Relaxed surfaces of WNi8 (I4/mmm)

Miller indices refer to the conventional cell with roughly a = 7.5 Å, c = 3.5 Å. A slab's termination, or an adsorbate's site, needn't be the most stable one. Unless it was free, the lattice is the bulk crystal's, which may come from another functional.

A (110) slab (16 Ni and 2 W atoms, net moment 1.9 μB), relaxed in RPBE:
18
Lattice="3.6053 0 0 1.8027 5.3868 0 0 0 23.7186" pbc="T T F"
Ni 1.803 0 7.384
Ni 3.605 1.824 7.453
Ni 1.803 3.563 7.453
W 0 0 9.122
Ni 1.803 1.8 9.176
Ni 3.605 3.587 9.176
Ni 1.803 0 10.958
Ni 3.605 1.791 10.969
Ni 1.803 3.596 10.969
Ni 1.803 1.791 12.75
Ni 3.605 3.596 12.75
Ni 0 0 12.761
Ni 3.605 1.8 14.542
Ni 1.803 3.587 14.542
W 1.803 0 14.597
Ni 0 0 16.335
Ni 1.803 1.824 16.266
Ni 3.605 3.563 16.266

A (110) slab with O added as an adsorbate (48 Ni, 1 O and 6 W atoms, net moment 5.1 μB), relaxed in RPBE with the first 27 atoms held:
55
Lattice="5.408 5.3868 0 -5.408 5.3868 0 0 0 23.7186" pbc="T T F"
Ni -3.605 5.387 6.134
Ni 0 5.387 6.134
Ni 3.605 5.387 6.134
Ni 0 1.824 6.203
Ni -1.803 3.563 6.203
Ni 1.803 3.563 6.203
Ni -1.803 7.211 6.203
Ni 1.803 7.211 6.203
Ni 0 8.95 6.203
W 0 0 7.872
Ni -1.803 1.8 7.926
Ni 1.803 1.8 7.926
Ni 0 3.587 7.926
W -1.803 5.387 7.872
W 1.803 5.387 7.872
Ni 0 7.187 7.926
Ni -1.803 8.973 7.926
Ni 1.803 8.973 7.926
Ni 0 1.791 9.719
Ni -1.803 3.596 9.719
Ni 1.803 3.596 9.719
Ni -3.605 5.387 9.708
Ni 0 5.387 9.708
Ni 3.605 5.387 9.708
Ni -1.803 7.178 9.719
Ni 1.803 7.178 9.719
Ni 0 8.983 9.719
Ni -3.6 3.59 11.511
Ni 0 3.609 11.487
Ni 3.6 3.59 11.511
Ni -1.793 5.393 11.52
Ni 1.793 5.393 11.52
Ni -3.6 7.174 11.491
Ni 0 7.191 11.523
Ni 3.6 7.174 11.491
Ni 0 10.753 11.509
Ni 0 1.785 13.188
Ni -1.774 3.59 13.309
Ni 1.774 3.59 13.309
W -3.581 5.37 13.324
W 3.581 5.37 13.324
Ni -1.839 7.198 13.323
Ni 1.839 7.198 13.323
Ni 0 9.006 13.334
W 0 5.4 13.357
Ni -3.575 3.571 15.028
Ni 3.575 3.571 15.028
Ni 0 7.235 15.015
Ni 0 0.019 15.13
Ni -1.742 1.786 15.089
Ni 1.742 1.786 15.089
Ni 0 3.572 15.101
Ni -1.79 5.41 15.082
Ni 1.79 5.41 15.082
O 0 1.765 15.988
